Relaxed structures from a DFT study of Al on Si's site in SiC (F-43m)

They can include metastable forms and reference structures, such as a clean host or a free molecule. Learned potentials proposed many of the starting structures, and made any amorphous part.

The perfect supercell (128 C and 128 Si atoms), relaxed in r2SCAN:
256
Lattice="-8.7134 8.7134 8.7134 8.7134 -8.7134 8.7134 8.7134 8.7134 -8.7134" pbc="T T T"
C 7.624 7.624 -7.624
Si 8.713 6.535 -6.535
Si 6.535 8.713 -6.535
C 7.624 5.446 -5.446
C 5.445 7.624 -5.446
Si 4.356 4.357 -4.356
Si 8.713 4.357 -4.356
Si 6.534 6.535 -4.356
Si 4.356 8.713 -4.356
C 3.267 3.268 -3.267
C 7.624 3.268 -3.267
C 11.98 3.268 -3.267
C 5.445 5.446 -3.267
C 9.802 5.446 -3.267
C 3.267 7.624 -3.267
C 7.624 7.624 -3.267
C 5.445 9.803 -3.267
C 3.267 11.981 -3.267
Si 4.356 2.178 -2.178
Si 8.713 2.178 -2.178
Si 13.07 2.178 -2.178
Si 2.178 4.357 -2.178
Si 6.534 4.357 -2.178
Si 10.891 4.357 -2.178
Si 4.356 6.535 -2.178
Si 8.713 6.535 -2.178
Si 2.178 8.713 -2.178
Si 6.534 8.713 -2.178
Si 4.356 10.892 -2.178
Si 2.178 13.07 -2.178
C 3.267 1.089 -1.089
C 7.624 1.089 -1.089
C 11.98 1.089 -1.089
C 1.089 3.268 -1.089
C 5.445 3.267 -1.089
C 9.802 3.268 -1.089
C 3.267 5.446 -1.089
C 7.624 5.446 -1.089
C 1.089 7.624 -1.089
C 5.445 7.624 -1.089
C 3.267 9.803 -1.089
C 1.089 11.981 -1.089
Si -0.001 0 0
Si 4.356 0 0
Si 8.713 0 0
Si 13.07 0 0
Si 2.178 2.178 0
Si 6.534 2.178 0
Si 10.891 2.178 0
Si -0.001 4.357 0
Si 4.356 4.357 0
Si 8.713 4.357 0
Si 2.178 6.535 0
Si 6.534 6.535 0
Si -0.001 8.713 0
Si 4.356 8.713 0
Si 2.178 10.892 0
Si -0.001 13.07 0
C 3.267 -1.089 1.089
C 7.624 -1.089 1.089
C 11.98 -1.089 1.089
C 1.089 1.089 1.089
C 5.445 1.089 1.089
C 9.802 1.089 1.089
C 14.159 1.089 1.089
C -1.09 3.268 1.089
C 3.267 3.268 1.089
C 7.624 3.268 1.089
C 11.98 3.268 1.089
C 1.089 5.446 1.089
C 5.445 5.446 1.089
C 9.802 5.446 1.089
C -1.09 7.624 1.089
C 3.267 7.624 1.089
C 7.624 7.624 1.089
C 1.089 9.803 1.089
C 5.445 9.803 1.089
C -1.09 11.981 1.089
C 3.267 11.981 1.089
C 1.089 14.159 1.089
Si 4.356 -2.178 2.179
Si 8.713 -2.178 2.179
Si 13.07 -2.178 2.179
Si 2.178 0 2.179
Si 6.534 0 2.179
Si 10.891 0 2.179
Si -0.001 2.178 2.179
Si 4.356 2.178 2.179
Si 8.713 2.178 2.179
Si 13.07 2.178 2.179
Si -2.179 4.357 2.179
Si 2.178 4.357 2.179
Si 6.534 4.357 2.179
Si 10.891 4.357 2.179
Si -0.001 6.535 2.179
Si 4.356 6.535 2.179
Si 8.713 6.535 2.179
Si -2.179 8.713 2.179
Si 2.178 8.713 2.179
Si 6.534 8.713 2.179
Si -0.001 10.892 2.179
Si 4.356 10.892 2.179
Si -2.179 13.07 2.179
Si 2.178 13.07 2.179
C 3.267 -3.268 3.268
C 7.624 -3.268 3.268
C 11.98 -3.268 3.268
C 1.089 -1.089 3.268
C 5.445 -1.089 3.268
C 9.802 -1.089 3.268
C -1.09 1.089 3.268
C 3.267 1.089 3.268
C 7.624 1.089 3.268
C 11.98 1.089 3.268
C -3.268 3.268 3.268
C 1.089 3.268 3.268
C 5.445 3.268 3.268
C 9.802 3.268 3.268
C -1.09 5.446 3.268
C 3.267 5.446 3.268
C 7.624 5.446 3.268
C -3.268 7.624 3.268
C 1.089 7.624 3.268
C 5.445 7.624 3.268
C -1.09 9.803 3.268
C 3.267 9.803 3.268
C -3.268 11.981 3.268
C 1.089 11.981 3.268
Si 4.356 -4.357 4.357
Si 8.713 -4.357 4.357
Si 2.178 -2.178 4.357
Si 6.534 -2.178 4.357
Si 10.891 -2.178 4.357
Si -0.001 0 4.357
Si 4.356 0 4.357
Si 8.713 0 4.357
Si -2.179 2.178 4.357
Si 2.178 2.178 4.357
Si 6.534 2.178 4.357
Si 10.891 2.178 4.357
Si -4.357 4.357 4.357
Si -0.001 4.357 4.357
Si 4.356 4.357 4.357
Si 8.713 4.357 4.357
Si -2.179 6.535 4.357
Si 2.178 6.535 4.357
Si 6.534 6.535 4.357
Si -4.357 8.713 4.357
Si -0.001 8.713 4.357
Si 4.356 8.713 4.357
Si -2.179 10.892 4.357
Si 2.178 10.892 4.357
C 7.624 -5.446 5.446
C 5.445 -3.267 5.446
C 9.802 -3.268 5.446
C 3.267 -1.089 5.446
C 7.624 -1.089 5.446
C 1.089 1.089 5.446
C 5.445 1.089 5.446
C 9.802 1.089 5.446
C -1.09 3.268 5.446
C 3.267 3.268 5.446
C 7.624 3.267 5.446
C -3.268 5.446 5.446
C 1.089 5.446 5.446
C 5.445 5.446 5.446
C 9.802 5.446 5.446
C -5.447 7.624 5.446
C -1.09 7.624 5.446
C 3.267 7.624 5.446
C 7.624 7.624 5.446
C -3.268 9.803 5.446
C 1.089 9.803 5.446
C 5.445 9.803 5.446
Si 8.713 -6.535 6.535
Si 6.535 -4.357 6.535
Si 4.356 -2.178 6.535
Si 8.713 -2.178 6.535
Si 2.178 0 6.535
Si 6.534 0 6.535
Si -0.001 2.178 6.535
Si 4.356 2.178 6.535
Si 8.713 2.178 6.535
Si -2.179 4.357 6.535
Si 2.178 4.357 6.535
Si 6.534 4.357 6.535
Si -4.357 6.535 6.535
Si -0.001 6.535 6.535
Si 4.356 6.535 6.535
Si 8.713 6.535 6.535
Si -6.536 8.713 6.535
Si -2.179 8.713 6.535
Si 2.178 8.713 6.535
Si 6.534 8.713 6.535
C 7.624 -7.624 7.625
C 5.445 -5.446 7.625
C 3.267 -3.268 7.625
C 7.624 -3.268 7.624
C 1.089 -1.089 7.624
C 5.445 -1.089 7.624
C -1.09 1.089 7.624
C 3.267 1.089 7.624
C 7.624 1.089 7.624
C -3.268 3.268 7.624
C 1.089 3.268 7.624
C 5.445 3.268 7.624
C -5.446 5.446 7.624
C -1.09 5.446 7.624
C 3.267 5.446 7.624
C 7.624 5.446 7.625
C -7.625 7.624 7.624
C -3.268 7.624 7.624
C 1.089 7.624 7.624
C 5.445 7.624 7.625
Si 6.534 -6.535 8.714
Si 4.356 -4.357 8.714
Si 2.178 -2.178 8.714
Si 6.534 -2.178 8.714
Si -0.001 0 8.714
Si 4.356 0 8.714
Si -2.179 2.178 8.714
Si 2.178 2.178 8.714
Si 6.534 2.178 8.714
Si -4.357 4.357 8.714
Si -0.001 4.357 8.714
Si 4.356 4.357 8.714
Si -6.536 6.535 8.714
Si -2.179 6.535 8.714
Si 2.178 6.535 8.714
Si 6.534 6.535 8.714
C 5.445 -3.268 9.803
C 3.267 -1.089 9.803
C 1.089 1.089 9.803
C 5.445 1.089 9.803
C -1.09 3.268 9.803
C 3.267 3.268 9.803
C -3.268 5.446 9.803
C 1.089 5.446 9.803
C 5.445 5.446 9.803
Si 4.356 -2.178 10.892
Si 2.178 0 10.892
Si -0.001 2.178 10.892
Si 4.356 2.178 10.892
Si -2.179 4.357 10.892
Si 2.178 4.357 10.892
C 3.267 -3.268 11.981
C 1.089 -1.089 11.981
C -1.09 1.089 11.981
C 3.267 1.089 11.981
C -3.268 3.268 11.981
C 1.089 3.268 11.981
Si 2.178 -2.178 13.07
Si -0.001 0 13.07
Si -2.179 2.178 13.07
Si 2.178 2.178 13.07
C 1.089 1.089 14.16

A periodic cell (1 Al, 128 C and 127 Si atoms, charge -1), relaxed in r2SCAN:
256
Lattice="-8.7134 8.7134 8.7134 8.7134 -8.7134 8.7134 8.7134 8.7134 -8.7134" pbc="T T T"
C 7.623 7.624 -7.623
Si 8.713 6.532 -6.532
Si 6.536 8.713 -6.535
C 7.62 5.444 -5.443
C 11.979 5.433 -5.432
C 5.445 7.624 -5.445
C 9.788 7.623 -5.432
C 7.623 9.802 -5.445
Si 8.71 4.354 -4.354
Si 13.067 4.353 -4.353
Si 6.533 6.534 -4.354
Si 10.888 6.532 -4.356
Si 4.356 8.713 -4.356
Si 8.709 8.711 -4.353
Si 4.358 13.067 -4.36
C 7.622 3.266 -3.266
C 11.98 3.263 -3.263
C 5.444 5.446 -3.267
C 9.799 5.443 -3.264
C 3.267 7.624 -3.267
C 7.619 7.624 -3.262
C 5.444 9.803 -3.267
C 3.267 11.981 -3.267
Si 4.339 2.177 -2.177
Si 8.707 2.175 -2.174
Si 13.069 2.177 -2.176
Si 6.53 4.352 -2.174
Si 10.889 4.355 -2.177
Si 4.355 6.533 -2.177
Si 8.71 6.534 -2.177
Si 2.179 8.714 -2.176
Si 6.532 8.713 -2.176
Si 4.356 10.894 -2.177
Si 2.181 13.075 -2.174
C 3.215 1.141 -1.141
C 7.622 1.089 -1.089
C 11.979 1.088 -1.088
C 5.445 3.267 -1.089
C 9.802 3.268 -1.088
C 3.266 5.446 -1.089
C 7.623 5.446 -1.088
C 1.088 7.624 -1.088
C 5.444 7.624 -1.087
C 3.268 9.803 -1.087
C 1.088 11.981 -1.088
Si 0.005 0 0
Al 4.356 0 0
Si 8.706 0 0
Si 13.069 0 0
Si 2.178 2.177 -0.016
Si 6.533 2.178 0.017
Si 10.888 2.178 0.001
Si 4.356 4.35 0
Si 8.716 4.36 0.003
Si 2.178 6.533 0
Si 6.534 6.533 0.001
Si -0.001 8.714 0.001
Si 4.356 8.713 0.001
Si 2.178 10.894 0.001
Si -0.004 13.067 0.003
C 3.215 -1.141 1.141
C 7.622 -1.089 1.089
C 11.98 -1.088 1.089
C 1.089 1.089 1.089
C 5.496 1.141 1.141
C 9.801 1.09 1.09
C 14.158 1.088 1.088
C -1.091 3.267 1.089
C 3.267 3.267 1.089
C 7.636 3.281 1.09
C 11.98 3.267 1.089
C 1.088 5.446 1.089
C 5.445 5.446 1.09
C 9.806 5.45 1.089
C -1.09 7.625 1.09
C 3.268 7.624 1.089
C 7.623 7.624 1.089
C 1.088 9.803 1.09
C 5.444 9.803 1.089
C 3.266 11.981 1.09
C 1.075 14.146 1.09
Si 4.339 -2.178 2.178
Si 8.707 -2.175 2.175
Si 13.069 -2.177 2.177
Si 2.178 -0.017 2.178
Si 6.533 0.017 2.178
Si 10.889 0.001 2.178
Si 0.004 2.175 2.175
Si 4.373 2.177 2.178
Si 8.712 2.181 2.181
Si 13.069 2.177 2.177
Si -2.178 4.355 2.178
Si 2.181 4.352 2.175
Si 6.537 4.356 2.181
Si 10.892 4.359 2.18
Si 0.001 6.534 2.178
Si 4.356 6.533 2.178
Si 8.714 6.536 2.18
Si -2.18 8.713 2.181
Si 2.179 8.713 2.177
Si 6.532 8.714 2.177
Si -0.003 10.891 2.18
Si 4.355 10.894 2.178
Si -2.181 13.068 2.18
Si 2.174 13.07 2.182
C 7.622 -3.266 3.267
C 11.98 -3.263 3.264
C 5.444 -1.089 3.267
C 9.802 -1.089 3.268
C 3.267 1.089 3.267
C 7.636 1.09 3.281
C 11.98 1.089 3.268
C 1.089 3.266 3.267
C 5.446 3.281 3.281
C 9.805 3.27 3.27
C 14.158 3.263 3.264
C -1.088 5.444 3.265
C 3.267 5.446 3.268
C 7.625 5.449 3.27
C -3.268 7.624 3.268
C 1.092 7.625 3.264
C 5.445 7.624 3.268
C -1.09 9.802 3.268
C 3.267 9.803 3.268
C 7.619 9.802 3.263
C -3.269 11.981 3.268
C 1.086 11.978 3.27
Si 8.71 -4.354 4.355
Si 13.067 -4.353 4.354
Si 6.53 -2.175 4.352
Si 10.89 -2.177 4.355
Si 4.356 0 4.351
Si 8.716 0.002 4.361
Si -2.178 2.177 4.355
Si 2.181 2.175 4.352
Si 6.537 2.181 4.357
Si 10.892 2.179 4.359
Si 0.001 4.354 4.355
Si 4.358 4.36 4.36
Si 8.715 4.359 4.36
Si -2.177 6.533 4.358
Si 2.178 6.534 4.355
Si 6.535 6.536 4.359
Si -4.358 8.713 4.364
Si 0.002 8.711 4.354
Si 4.356 8.714 4.357
Si 8.709 8.716 4.354
Si -2.183 10.888 4.362
Si 2.176 10.891 4.359
C 7.62 -5.444 5.444
C 11.979 -5.433 5.433
C 5.444 -3.268 5.446
C 9.8 -3.265 5.444
C 3.266 -1.09 5.446
C 7.623 -1.089 5.446
C 1.088 1.089 5.447
C 5.445 1.09 5.446
C -1.088 3.264 5.444
C 3.267 3.268 5.446
C 7.626 3.27 5.449
C -3.268 5.433 5.433
C 1.091 5.444 5.444
C 9.803 5.447 5.448
C -5.447 7.625 5.447
C -1.077 7.624 5.433
C 3.266 7.625 5.446
C 7.623 7.625 5.446
C -3.269 9.802 5.447
C 1.088 9.802 5.446
C 5.445 9.802 5.446
C 9.806 1.089 5.451
C 5.445 5.45 5.451
Si 8.713 -6.533 6.533
Si 6.533 -4.355 6.534
Si 10.888 -4.357 6.533
Si 4.355 -2.178 6.533
Si 8.71 -2.177 6.534
Si 2.178 -0.001 6.533
Si 6.533 0.001 6.533
Si 0.001 2.177 6.535
Si 4.356 2.178 6.533
Si 8.714 2.18 6.537
Si -2.177 4.357 6.533
Si 2.178 4.355 6.535
Si 6.535 4.359 6.537
Si -4.341 6.536 6.536
Si -0.001 6.533 6.533
Si 4.356 6.537 6.537
Si 8.717 6.539 6.539
Si -6.535 8.73 6.536
Si -2.18 8.697 6.536
Si 2.175 8.713 6.536
Si 6.536 8.714 6.536
C 7.623 -7.624 7.624
C 5.445 -5.446 7.625
C 9.789 -5.433 7.624
C 3.266 -3.268 7.625
C 7.619 -3.263 7.625
C 1.088 -1.089 7.625
C 5.443 -1.088 7.624
C -1.09 1.089 7.625
C 3.267 1.088 7.624
C 7.623 1.089 7.625
C -3.268 3.268 7.624
C 1.092 3.263 7.625
C 5.445 3.267 7.625
C -5.447 5.447 7.625
C -1.077 5.433 7.624
C 3.266 5.446 7.625
C 7.623 5.446 7.625
C -7.624 7.625 7.625
C -3.217 7.573 7.573
C 1.088 7.624 7.624
C 5.445 7.625 7.626
Si 6.536 -6.536 8.713
Si 4.355 -4.357 8.714
Si 8.709 -4.354 8.711
Si 2.179 -2.177 8.714
Si 6.532 -2.177 8.713
Si -0.001 0 8.714
Si 4.355 0 8.714
Si -2.18 2.18 8.713
Si 2.179 2.176 8.714
Si 6.532 2.177 8.714
Si -4.358 4.363 8.714
Si 0.002 4.353 8.712
Si 4.356 4.357 8.714
Si -6.535 6.536 8.731
Si -2.18 6.536 8.697
Si 2.175 6.536 8.713
Si 6.536 6.536 8.715
C 5.444 -3.267 9.803
C 3.267 -1.088 9.803
C 1.088 1.089 9.803
C 5.444 1.088 9.804
C -1.09 3.267 9.803
C 3.267 3.267 9.803
C 7.619 3.263 9.803
C -3.269 5.447 9.803
C 1.088 5.446 9.803
C 5.445 5.446 9.803
Si 4.356 -2.178 10.894
Si 2.178 0.001 10.894
Si -0.003 2.179 10.891
Si 4.355 2.178 10.895
Si -2.183 4.361 10.889
Si 2.176 4.359 10.891
C 3.267 -3.267 11.981
C 1.088 -1.089 11.981
C 3.266 1.09 11.982
C -3.269 3.267 11.981
C 1.086 3.27 11.978
Si 2.181 -2.175 13.075
Si -2.181 2.179 13.069
Si 2.175 2.181 13.071
C 1.075 1.09 14.147
